Relaxed structures from a DFT study of S at the coincidence interface of Cu(111) with Ta-terminated rock-salt TaN(111)

They can include metastable forms and reference structures, such as a clean host or a free molecule. Learned potentials proposed many of the starting structures, and made any amorphous part.

A slab (Cu91N27STa36), relaxed in r2SCAN with the first 31 atoms held:
155
Lattice="8.849 2.1896 0 -6.3207 6.5687 0 0 0 35.55" pbc="T T F"
N 3.069 7.155 13.028
N 7.215 2.768 13.059
N 2.068 4.055 13.083
N 5.17 4.877 13.058
N -0.067 6.263 13.091
N 1.239 1.227 13.166
N 4.241 1.917 13.184
N -0.879 3.367 13.219
N -2.952 5.534 13.167
Ta 1.726 5.855 14.301
Ta -3.363 7.284 14.332
Ta 0.859 2.966 14.448
Ta 3.802 3.659 14.387
Ta -1.238 5.134 14.439
Ta 4.595 6.515 14.43
Ta -0.328 8.025 14.405
Ta 2.549 8.716 14.428
Ta 6.714 4.328 14.551
Cu 2.815 2.217 16.544
Cu 1.881 4.418 16.527
Cu 0.386 6.465 16.525
Cu 2.893 6.743 16.546
Cu 5.226 2.514 16.648
Cu 4.375 4.782 16.629
Cu -4.516 6.466 16.57
Cu -1.986 6.762 16.557
Cu 0.352 1.827 16.685
Cu 7.64 2.165 16.657
Cu -0.539 4.129 16.67
Cu -2.955 4.54 16.66
Cu -2.065 2.259 17.023
S 7.257 2.725 4.776
Ta -1.907 2.409 6.426
Ta 0.234 0.17 6.455
Ta 5.988 1.545 6.519
Ta -4.031 4.566 6.534
Ta 3.115 0.889 6.621
Ta -1.105 5.256 6.619
Ta 1.017 3.075 6.652
Ta 3.91 3.788 6.752
Ta 1.847 5.962 6.802
N 5.771 3.338 7.684
N 1.436 7.859 7.708
N -0.322 1.812 7.823
N -2.406 4.02 7.88
N 3.704 5.585 7.899
N -4.466 6.185 7.886
N 2.568 2.416 8.004
N 0.377 4.599 8.008
N -1.625 6.866 8.002
Ta 2.269 4.3 9.002
Ta 0.241 6.489 9.035
Ta 4.442 2.175 9.13
Ta 7.254 2.786 9.204
Ta 5.246 4.878 9.207
Ta 2.993 7.177 9.169
Ta 1.24 1.193 9.252
Ta -0.87 3.368 9.287
Ta -2.921 5.599 9.309
N 3.112 0.896 10.267
N 1.031 3.056 10.331
N -1.077 5.271 10.338
N 3.766 3.755 10.499
N 1.751 5.856 10.534
N -0.33 7.984 10.503
N 4.604 6.518 10.591
N 6.737 4.332 10.737
N 2.505 8.728 10.679
Ta -4.473 6.209 11.716
Ta -0.276 1.837 11.764
Ta 2.554 2.358 11.768
Ta 5.419 3.084 11.793
Ta -2.374 4.002 11.755
Ta 0.365 4.543 11.772
Ta -1.754 6.795 11.774
Ta 3.388 5.323 11.925
Ta 1.234 7.541 11.924
Cu 1.717 5.874 18.647
Cu 1.74 1.468 18.729
Cu 4.214 1.506 18.72
Cu 3.03 3.705 18.652
Cu -0.814 5.833 18.662
Cu -3.315 5.911 18.729
Cu 4.267 5.974 18.725
Cu 0.358 8.032 18.739
Cu 2.94 8.099 18.665
Cu 0.534 3.619 18.751
Cu -0.81 1.451 18.88
Cu -2.035 3.727 18.881
Cu 5.469 3.709 18.862
Cu 2.981 5.145 20.748
Cu 0.477 0.755 20.834
Cu 2.984 0.766 20.819
Cu 1.741 2.948 20.801
Cu 4.226 2.944 20.827
Cu 0.455 5.145 20.759
Cu -4.607 5.163 20.791
Cu -2.074 5.172 20.839
Cu -0.827 7.32 20.797
Cu 1.717 7.332 20.755
Cu 6.763 2.937 20.858
Cu -0.79 2.957 20.861
Cu 5.499 5.161 20.854
Cu 1.714 4.412 22.845
Cu 0.454 6.6 22.846
Cu 2.979 6.594 22.84
Cu -2.077 2.219 22.899
Cu 0.459 2.216 22.89
Cu 2.975 2.216 22.89
Cu 5.5 2.214 22.887
Cu 8.043 2.209 22.875
Cu -3.343 4.416 22.887
Cu -0.808 4.419 22.881
Cu 4.233 4.408 22.874
Cu -4.599 6.593 22.887
Cu -2.077 6.606 22.893
Cu -0.814 1.485 24.946
Cu -2.078 3.683 24.946
Cu 0.45 3.681 24.935
Cu 2.971 3.682 24.936
Cu 5.5 3.68 24.945
Cu -0.811 5.874 24.937
Cu 1.713 5.869 24.918
Cu 4.239 5.87 24.933
Cu 0.449 8.057 24.934
Cu 2.978 8.051 24.935
Cu 1.713 1.486 24.951
Cu 4.239 1.492 24.954
Cu -3.341 5.87 24.952
Cu 0.447 0.748 27
Cu 2.974 0.752 27.008
Cu -0.817 2.942 26.996
Cu 1.708 2.942 26.998
Cu 4.234 2.945 27.001
Cu 6.764 2.942 26.996
Cu -4.61 5.13 26.999
Cu -2.078 5.134 27.001
Cu 0.448 5.133 26.99
Cu 2.972 5.133 26.99
Cu 5.501 5.134 26.997
Cu -0.817 7.323 26.999
Cu 1.709 7.32 26.99
Cu -2.083 2.211 29.037
Cu 0.445 2.209 29.039
Cu 2.973 2.21 29.044
Cu 5.501 2.212 29.039
Cu 8.029 2.209 29.037
Cu -3.345 4.401 29.04
Cu -0.816 4.4 29.038
Cu 1.709 4.4 29.036
Cu 4.237 4.401 29.038
Cu -4.611 6.588 29.044
Cu -2.081 6.59 29.044
Cu 0.447 6.589 29.036
Cu 2.973 6.589 29.036

A slab (Cu91N27STa36), relaxed in r2SCAN with the first 31 atoms held:
155
Lattice="8.849 2.1896 0 -6.3207 6.5687 0 0 0 35.55" pbc="T T F"
N 3.069 7.155 13.028
N 7.215 2.768 13.059
N 2.068 4.055 13.083
N 5.17 4.877 13.058
N -0.067 6.263 13.091
N 1.239 1.227 13.166
N 4.241 1.917 13.184
N -0.879 3.367 13.219
N -2.952 5.534 13.167
Ta 1.726 5.855 14.301
Ta -3.363 7.284 14.332
Ta 0.859 2.966 14.448
Ta 3.802 3.659 14.387
Ta -1.238 5.134 14.439
Ta 4.595 6.515 14.43
Ta -0.328 8.025 14.405
Ta 2.549 8.716 14.428
Ta 6.714 4.328 14.551
Cu 2.815 2.217 16.544
Cu 1.881 4.418 16.527
Cu 0.386 6.465 16.525
Cu 2.893 6.743 16.546
Cu 5.226 2.514 16.648
Cu 4.375 4.782 16.629
Cu -4.516 6.466 16.57
Cu -1.986 6.762 16.557
Cu 0.352 1.827 16.685
Cu 7.64 2.165 16.657
Cu -0.539 4.129 16.67
Cu -2.955 4.54 16.66
Cu -2.065 2.259 17.023
Ta -1.972 2.308 6.515
Ta 0.163 0.094 6.561
Ta 3.097 0.856 6.596
Ta 5.985 1.534 6.603
Ta 0.989 3.022 6.597
Ta 3.887 3.721 6.606
Ta -4.098 4.518 6.563
Ta -1.142 5.234 6.598
Ta 1.825 5.958 6.771
N -0.33 1.806 7.837
N 5.634 3.295 7.778
N -2.409 3.967 7.843
N 0.339 4.53 7.947
N 3.696 5.442 7.87
N -4.489 6.206 7.856
N 1.382 7.845 7.858
N 2.627 2.466 7.966
N -1.63 6.893 7.967
Ta 2.208 4.315 8.974
Ta 0.203 6.406 8.977
Ta 3.052 7.138 9.142
Ta 1.234 1.206 9.243
Ta 4.442 2.146 9.248
Ta 7.238 2.852 9.246
Ta 5.262 4.907 9.247
Ta -0.884 3.351 9.286
Ta -2.944 5.559 9.253
N 3.083 0.849 10.246
N 1.027 3.056 10.321
N -1.099 5.265 10.319
N 3.734 3.794 10.462
N 1.742 5.875 10.495
N -0.267 7.944 10.476
N 4.605 6.54 10.613
N 2.518 8.709 10.623
N 6.735 4.345 10.799
Ta 5.391 3.071 11.746
Ta -4.461 6.226 11.73
Ta -0.267 1.834 11.767
Ta 2.562 2.367 11.754
Ta -2.372 4.014 11.764
Ta 0.362 4.545 11.762
Ta -1.74 6.816 11.755
Ta 3.385 5.315 11.921
Ta 1.241 7.537 11.933
Cu 1.716 5.876 18.646
Cu 1.74 1.47 18.727
Cu 4.213 1.508 18.718
Cu 0.534 3.621 18.749
Cu 3.028 3.707 18.657
Cu -0.814 5.837 18.664
Cu -3.316 5.913 18.728
Cu 4.265 5.978 18.722
Cu 0.356 8.035 18.74
Cu 2.94 8.101 18.665
Cu -0.811 1.454 18.88
Cu -2.034 3.729 18.88
Cu 5.467 3.712 18.861
Cu 2.98 5.15 20.749
Cu 0.476 0.759 20.832
Cu 2.983 0.77 20.816
Cu 1.737 2.95 20.802
Cu 4.226 2.946 20.827
Cu 0.453 5.147 20.759
Cu -4.607 5.166 20.792
Cu -2.075 5.175 20.837
Cu -0.829 7.323 20.799
Cu 1.716 7.335 20.753
Cu 6.761 2.941 20.855
Cu -0.793 2.961 20.863
Cu 5.497 5.166 20.852
Cu 1.712 4.416 22.842
Cu 0.453 6.603 22.842
Cu 2.978 6.6 22.841
Cu -2.08 2.223 22.897
Cu 0.455 2.22 22.891
Cu 2.974 2.22 22.887
Cu 5.501 2.216 22.888
Cu 8.041 2.213 22.872
Cu -3.341 4.42 22.889
Cu -0.811 4.425 22.885
Cu 4.231 4.412 22.872
Cu -4.6 6.598 22.883
Cu -2.079 6.607 22.894
Cu -0.82 1.488 24.947
Cu 1.71 1.492 24.948
Cu 4.234 1.497 24.949
Cu 0.451 3.686 24.931
Cu 2.969 3.685 24.933
Cu 5.496 3.682 24.941
Cu -0.808 5.879 24.942
Cu 1.714 5.872 24.914
Cu 4.237 5.87 24.928
Cu 0.449 8.058 24.935
Cu 2.978 8.057 24.936
Cu -2.082 3.68 24.95
Cu -3.348 5.877 24.955
Cu 0.449 0.755 26.996
Cu 2.969 0.771 27.021
Cu -0.805 2.95 26.988
Cu 6.757 2.948 26.994
Cu 1.715 2.951 27.008
Cu 4.224 2.954 27.012
Cu -4.614 5.12 26.99
Cu -2.079 5.138 26.976
Cu 0.461 5.132 27.006
Cu 2.97 5.127 27
Cu 5.488 5.127 27.013
Cu -0.83 7.337 26.991
Cu 1.709 7.318 26.987
Cu -2.056 2.22 29.022
Cu 0.429 2.198 29.031
Cu 5.519 2.211 29.032
Cu 8.027 2.213 29.035
Cu -3.332 4.419 29.022
Cu -0.84 4.409 29.02
Cu -4.624 6.562 29.028
Cu -2.078 6.572 29.026
Cu 0.424 6.617 29.022
Cu 2.965 6.611 29.028
Cu 2.968 2.13 29.109
Cu 1.637 4.447 29.101
Cu 4.307 4.445 29.107
S 2.966 3.675 30.684

A slab (Cu90N27STa36), relaxed in r2SCAN with the first 31 atoms held:
154
Lattice="8.849 2.1896 0 -6.3207 6.5687 0 0 0 35.55" pbc="T T F"
N 3.069 7.155 13.028
N 7.215 2.768 13.059
N 2.068 4.055 13.083
N 5.17 4.877 13.058
N -0.067 6.263 13.091
N 1.239 1.227 13.166
N 4.241 1.917 13.184
N -0.879 3.367 13.219
N -2.952 5.534 13.167
Ta 1.726 5.855 14.301
Ta -3.363 7.284 14.332
Ta 0.859 2.966 14.448
Ta 3.802 3.659 14.387
Ta -1.238 5.134 14.439
Ta 4.595 6.515 14.43
Ta -0.328 8.025 14.405
Ta 2.549 8.716 14.428
Ta 6.714 4.328 14.551
Cu 2.815 2.217 16.544
Cu 1.881 4.418 16.527
Cu 0.386 6.465 16.525
Cu 2.893 6.743 16.546
Cu 5.226 2.514 16.648
Cu 4.375 4.782 16.629
Cu -4.516 6.466 16.57
Cu -1.986 6.762 16.557
Cu 0.352 1.827 16.685
Cu 7.64 2.165 16.657
Cu -0.539 4.129 16.67
Cu -2.955 4.54 16.66
Cu -2.065 2.259 17.023
S 7.257 2.725 4.776
Ta -1.907 2.409 6.425
Ta 0.234 0.17 6.455
Ta 5.989 1.544 6.519
Ta -4.03 4.566 6.534
Ta 3.116 0.889 6.621
Ta -1.104 5.255 6.619
Ta 1.018 3.075 6.652
Ta 3.91 3.788 6.752
Ta 1.847 5.962 6.802
N 5.772 3.338 7.684
N 1.437 7.859 7.709
N -0.321 1.812 7.824
N -2.405 4.02 7.88
N 3.704 5.585 7.899
N -4.466 6.185 7.886
N 2.568 2.416 8.004
N 0.378 4.599 8.008
N -1.624 6.866 8.002
Ta 2.269 4.3 9.002
Ta 0.241 6.489 9.035
Ta 4.442 2.175 9.13
Ta 7.254 2.786 9.204
Ta 5.246 4.878 9.206
Ta 2.994 7.177 9.17
Ta 1.241 1.192 9.251
Ta -0.87 3.368 9.287
Ta -2.92 5.599 9.308
N 3.113 0.895 10.268
N 1.031 3.055 10.331
N -1.077 5.271 10.337
N 3.766 3.754 10.5
N 1.751 5.856 10.534
N -0.33 7.984 10.503
N 4.604 6.517 10.591
N 6.738 4.332 10.737
N 2.505 8.729 10.68
Ta -4.473 6.209 11.716
Ta -0.276 1.837 11.764
Ta 2.554 2.358 11.768
Ta 5.42 3.084 11.793
Ta -2.374 4.002 11.754
Ta 0.365 4.543 11.772
Ta -1.753 6.795 11.774
Ta 3.388 5.323 11.925
Ta 1.233 7.542 11.924
Cu 1.718 5.873 18.648
Cu 1.742 1.467 18.728
Cu 4.216 1.504 18.72
Cu 3.031 3.704 18.652
Cu -0.813 5.833 18.662
Cu -3.314 5.91 18.729
Cu 4.268 5.972 18.727
Cu 0.36 8.031 18.74
Cu 2.941 8.098 18.666
Cu 0.535 3.618 18.752
Cu -0.809 1.45 18.879
Cu -2.034 3.726 18.881
Cu 5.471 3.707 18.862
Cu 2.981 5.142 20.75
Cu 0.478 0.754 20.833
Cu 2.985 0.764 20.818
Cu 1.74 2.946 20.801
Cu 4.227 2.941 20.826
Cu 0.455 5.143 20.76
Cu -4.605 5.16 20.791
Cu -2.074 5.17 20.839
Cu -0.825 7.319 20.798
Cu 1.719 7.33 20.757
Cu 6.765 2.936 20.859
Cu -0.791 2.955 20.862
Cu 5.501 5.158 20.855
Cu 1.714 4.409 22.846
Cu 0.456 6.6 22.847
Cu 2.982 6.591 22.841
Cu -2.075 2.217 22.907
Cu 0.457 2.214 22.89
Cu 2.976 2.215 22.886
Cu 5.503 2.216 22.886
Cu 8.046 2.209 22.877
Cu -3.34 4.412 22.887
Cu -0.809 4.418 22.883
Cu 4.236 4.404 22.876
Cu -4.597 6.59 22.885
Cu -2.074 6.606 22.889
Cu 1.712 1.481 24.944
Cu 4.241 1.492 24.947
Cu 0.445 3.675 24.933
Cu 2.97 3.676 24.933
Cu -3.336 5.865 24.945
Cu -0.81 5.873 24.934
Cu 1.715 5.866 24.915
Cu 4.247 5.861 24.931
Cu 2.983 8.047 24.932
Cu 0.452 8.062 24.932
Cu -0.814 1.483 24.956
Cu -2.075 3.676 24.957
Cu 5.505 3.678 24.955
Cu 0.442 0.747 26.998
Cu 2.977 0.748 26.993
Cu -0.834 2.927 27.031
Cu 1.707 2.94 26.984
Cu 4.243 2.946 26.999
Cu 6.768 2.962 27.032
Cu -4.606 5.122 26.985
Cu -2.074 5.123 26.998
Cu 0.453 5.126 26.98
Cu 2.977 5.133 26.98
Cu 5.524 5.119 27.033
Cu -0.811 7.322 26.985
Cu 1.709 7.317 26.98
Cu 0.473 2.204 29.006
Cu 2.982 2.207 29.039
Cu 5.49 2.188 29.007
Cu 8.047 2.184 29.005
Cu -3.353 4.42 29.007
Cu -0.801 4.42 29.006
Cu 1.704 4.397 29.031
Cu 4.215 4.397 29.007
Cu -4.611 6.59 29.039
Cu -2.081 6.582 29.038
Cu 0.455 6.594 29.032
Cu 2.981 6.578 29.032

A slab (Cu91N27STa36), relaxed in r2SCAN with the first 31 atoms held:
155
Lattice="8.849 2.1896 0 -6.3207 6.5687 0 0 0 35.55" pbc="T T F"
N 3.069 7.155 13.028
N 7.215 2.768 13.059
N 2.068 4.055 13.083
N 5.17 4.877 13.058
N -0.067 6.263 13.091
N 1.239 1.227 13.166
N 4.241 1.917 13.184
N -0.879 3.367 13.219
N -2.952 5.534 13.167
Ta 1.726 5.855 14.301
Ta -3.363 7.284 14.332
Ta 0.859 2.966 14.448
Ta 3.802 3.659 14.387
Ta -1.238 5.134 14.439
Ta 4.595 6.515 14.43
Ta -0.328 8.025 14.405
Ta 2.549 8.716 14.428
Ta 6.714 4.328 14.551
Cu 2.815 2.217 16.544
Cu 1.881 4.418 16.527
Cu 0.386 6.465 16.525
Cu 2.893 6.743 16.546
Cu 5.226 2.514 16.648
Cu 4.375 4.782 16.629
Cu -4.516 6.466 16.57
Cu -1.986 6.762 16.557
Cu 0.352 1.827 16.685
Cu 7.64 2.165 16.657
Cu -0.539 4.129 16.67
Cu -2.955 4.54 16.66
Cu -2.065 2.259 17.023
Ta -1.974 2.307 6.518
Ta 0.162 0.093 6.566
Ta 3.095 0.855 6.598
Ta 5.983 1.532 6.604
Ta 0.988 3.022 6.598
Ta 3.884 3.72 6.605
Ta -4.1 4.518 6.567
Ta -1.143 5.233 6.599
Ta 1.824 5.957 6.772
N -0.331 1.806 7.839
N 5.632 3.294 7.777
N -2.41 3.967 7.845
N 0.338 4.53 7.948
N 3.698 5.438 7.872
N -4.49 6.205 7.862
N 1.377 7.848 7.86
N 2.627 2.466 7.967
N -1.631 6.894 7.968
Ta 2.207 4.315 8.974
Ta 0.202 6.405 8.978
Ta 3.046 7.134 9.137
Ta 1.234 1.209 9.247
Ta 4.443 2.147 9.248
Ta 7.235 2.853 9.248
Ta 5.263 4.906 9.249
Ta -0.886 3.35 9.287
Ta -2.942 5.561 9.256
N 3.083 0.851 10.247
N 1.026 3.058 10.323
N -1.098 5.265 10.321
N 3.733 3.794 10.463
N 1.741 5.875 10.495
N -0.267 7.945 10.477
N 4.603 6.541 10.609
N 2.518 8.707 10.619
N 6.735 4.345 10.801
Ta 5.39 3.071 11.747
Ta -4.461 6.225 11.729
Ta -0.268 1.832 11.766
Ta 2.562 2.367 11.755
Ta -2.374 4.015 11.764
Ta 0.361 4.545 11.763
Ta -1.741 6.815 11.755
Ta 3.385 5.316 11.922
Ta 1.241 7.537 11.934
Cu 1.721 5.884 18.645
Cu 1.743 1.479 18.73
Cu 4.217 1.514 18.722
Cu 3.033 3.714 18.651
Cu -0.81 5.844 18.663
Cu -3.311 5.922 18.729
Cu 4.271 5.985 18.721
Cu 0.361 8.043 18.74
Cu 2.943 8.109 18.663
Cu 0.539 3.629 18.752
Cu -0.807 1.461 18.88
Cu -2.028 3.736 18.879
Cu 5.471 3.72 18.863
Cu 2.987 5.161 20.745
Cu 0.482 0.771 20.834
Cu 2.99 0.782 20.819
Cu 1.747 2.964 20.805
Cu 4.232 2.959 20.829
Cu -4.602 5.179 20.791
Cu -2.069 5.188 20.837
Cu 0.461 5.162 20.757
Cu -0.821 7.336 20.801
Cu 1.722 7.348 20.753
Cu -0.783 2.97 20.859
Cu 6.765 2.953 20.858
Cu 5.506 5.18 20.851
Cu 1.722 4.434 22.842
Cu 0.462 6.62 22.845
Cu 2.987 6.615 22.837
Cu -2.069 2.24 22.897
Cu 0.466 2.236 22.895
Cu 2.983 2.235 22.892
Cu 5.507 2.237 22.894
Cu 8.049 2.231 22.872
Cu -3.332 4.437 22.891
Cu -0.8 4.437 22.875
Cu 4.243 4.431 22.869
Cu -4.59 6.615 22.889
Cu -2.071 6.627 22.894
Cu -0.807 1.502 24.949
Cu -2.061 3.708 24.948
Cu 0.463 3.704 24.933
Cu 2.982 3.704 24.926
Cu 5.505 3.709 24.947
Cu -0.803 5.896 24.928
Cu 1.722 5.893 24.916
Cu 4.247 5.896 24.932
Cu 0.457 8.078 24.933
Cu 2.987 8.076 24.926
Cu 1.724 1.51 24.959
Cu 4.247 1.514 24.962
Cu -3.333 5.894 24.96
Cu 0.466 0.763 27.009
Cu 2.985 0.779 27.036
Cu -0.796 2.958 26.989
Cu 1.729 2.963 27.01
Cu 4.23 2.969 27.009
Cu 6.76 2.966 26.989
Cu -4.601 5.169 27.01
Cu -2.062 5.174 27.01
Cu 0.457 5.16 26.976
Cu 2.983 5.158 26.975
Cu 5.516 5.175 26.99
Cu -0.816 7.343 27.011
Cu 1.722 7.348 26.976
Cu -2.073 2.238 29.029
Cu 0.434 2.241 29.038
Cu 8.012 2.227 29.016
Cu 5.527 2.254 29.037
Cu -3.329 4.408 29.038
Cu -0.784 4.407 29.018
Cu 1.722 4.445 29.018
Cu 4.254 4.457 29.018
Cu 0.473 6.606 29.018
Cu 2.967 6.608 29.018
Cu 2.986 2.307 29.12
Cu -4.664 6.584 29.12
Cu -2.011 6.581 29.12
S 2.985 0.775 30.714

A slab (Cu91N27STa36), relaxed in r2SCAN with the first 31 atoms held:
155
Lattice="8.849 2.1896 0 -6.3207 6.5687 0 0 0 35.55" pbc="T T F"
N 3.069 7.155 13.028
N 7.215 2.768 13.059
N 2.068 4.055 13.083
N 5.17 4.877 13.058
N -0.067 6.263 13.091
N 1.239 1.227 13.166
N 4.241 1.917 13.184
N -0.879 3.367 13.219
N -2.952 5.534 13.167
Ta 1.726 5.855 14.301
Ta -3.363 7.284 14.332
Ta 0.859 2.966 14.448
Ta 3.802 3.659 14.387
Ta -1.238 5.134 14.439
Ta 4.595 6.515 14.43
Ta -0.328 8.025 14.405
Ta 2.549 8.716 14.428
Ta 6.714 4.328 14.551
Cu 2.815 2.217 16.544
Cu 1.881 4.418 16.527
Cu 0.386 6.465 16.525
Cu 2.893 6.743 16.546
Cu 5.226 2.514 16.648
Cu 4.375 4.782 16.629
Cu -4.516 6.466 16.57
Cu -1.986 6.762 16.557
Cu 0.352 1.827 16.685
Cu 7.64 2.165 16.657
Cu -0.539 4.129 16.67
Cu -2.955 4.54 16.66
Cu -2.065 2.259 17.023
S -0.77 3.471 4.831
Ta 6.704 4.414 6.499
Ta -1.231 5.223 6.55
Ta 2.996 0.805 6.617
Ta 5.87 1.492 6.563
Ta 0.943 2.988 6.553
Ta 3.802 3.682 6.593
Ta -4.233 4.463 6.643
Ta -6.253 6.581 6.735
Ta 1.732 5.901 6.818
N -0.475 1.846 7.744
N -2.467 3.928 7.815
N 5.497 3.198 7.859
N 0.262 4.501 7.878
N 3.641 5.34 7.949
N -4.454 6.12 7.937
N 1.189 7.8 7.901
N 2.644 2.446 7.968
N -1.668 6.914 7.978
Ta 2.11 4.275 8.997
Ta 0.151 6.34 9.006
Ta 1.175 1.245 9.081
Ta 2.958 7.101 9.061
Ta 7.212 2.857 9.24
Ta 4.366 2.082 9.333
Ta -0.905 3.341 9.279
Ta 5.255 4.881 9.263
Ta -2.863 5.524 9.269
N 2.958 0.798 10.247
N 1 2.993 10.336
N -1.088 5.237 10.389
N 3.712 3.804 10.458
N 1.741 5.878 10.506
N 4.568 6.581 10.536
N -0.254 7.946 10.489
N 2.56 8.724 10.551
N 6.739 4.33 10.804
Ta 5.373 3.071 11.746
Ta -1.756 6.822 11.749
Ta -0.272 1.837 11.78
Ta 2.576 2.358 11.759
Ta -2.405 4.005 11.758
Ta 0.365 4.52 11.761
Ta -4.454 6.232 11.759
Ta 3.387 5.321 11.927
Ta 1.247 7.537 11.954
Cu 1.72 5.877 18.647
Cu 1.742 1.473 18.729
Cu 4.216 1.51 18.72
Cu 3.033 3.709 18.652
Cu -0.811 5.838 18.663
Cu -3.312 5.916 18.728
Cu 4.271 5.978 18.724
Cu 0.36 8.036 18.74
Cu 2.943 8.103 18.664
Cu 0.537 3.623 18.751
Cu -0.808 1.455 18.88
Cu -2.031 3.731 18.88
Cu 5.472 3.712 18.863
Cu 2.985 5.152 20.748
Cu 0.48 0.762 20.834
Cu 2.988 0.773 20.819
Cu 1.745 2.955 20.802
Cu 4.23 2.951 20.828
Cu -4.603 5.17 20.79
Cu -2.071 5.178 20.838
Cu 0.459 5.152 20.76
Cu -0.823 7.327 20.798
Cu 1.72 7.339 20.755
Cu 6.767 2.944 20.859
Cu -0.786 2.963 20.861
Cu 5.503 5.168 20.854
Cu 1.719 4.421 22.845
Cu 0.459 6.609 22.847
Cu 2.984 6.603 22.84
Cu -2.072 2.228 22.9
Cu 0.464 2.225 22.889
Cu 2.98 2.225 22.89
Cu 5.505 2.223 22.887
Cu 8.048 2.218 22.876
Cu -3.338 4.425 22.886
Cu -0.804 4.428 22.881
Cu 4.238 4.417 22.875
Cu -4.595 6.602 22.887
Cu -2.072 6.615 22.893
Cu -0.808 1.497 24.946
Cu -2.072 3.694 24.946
Cu 0.456 3.692 24.934
Cu 2.976 3.693 24.936
Cu 5.506 3.692 24.945
Cu -0.805 5.885 24.937
Cu 1.719 5.881 24.918
Cu 4.244 5.881 24.933
Cu 0.454 8.069 24.934
Cu 2.984 8.063 24.935
Cu 1.718 1.498 24.951
Cu 4.245 1.504 24.954
Cu -3.335 5.881 24.952
Cu 0.453 0.761 27
Cu 2.981 0.765 27.008
Cu -0.81 2.955 26.996
Cu 1.715 2.955 26.998
Cu 4.24 2.958 27.001
Cu 6.771 2.956 26.996
Cu -4.604 5.143 26.999
Cu -2.072 5.147 27.001
Cu 0.455 5.146 26.99
Cu 2.978 5.146 26.99
Cu 5.508 5.147 26.997
Cu -0.81 7.336 26.999
Cu 1.716 7.333 26.991
Cu -2.076 2.225 29.037
Cu 0.452 2.223 29.039
Cu 2.98 2.225 29.044
Cu 5.508 2.226 29.04
Cu 8.036 2.223 29.037
Cu -3.338 4.415 29.04
Cu -0.809 4.414 29.038
Cu 1.716 4.414 29.036
Cu 4.244 4.416 29.038
Cu -4.604 6.602 29.044
Cu -2.074 6.604 29.044
Cu 0.454 6.603 29.036
Cu 2.98 6.603 29.036
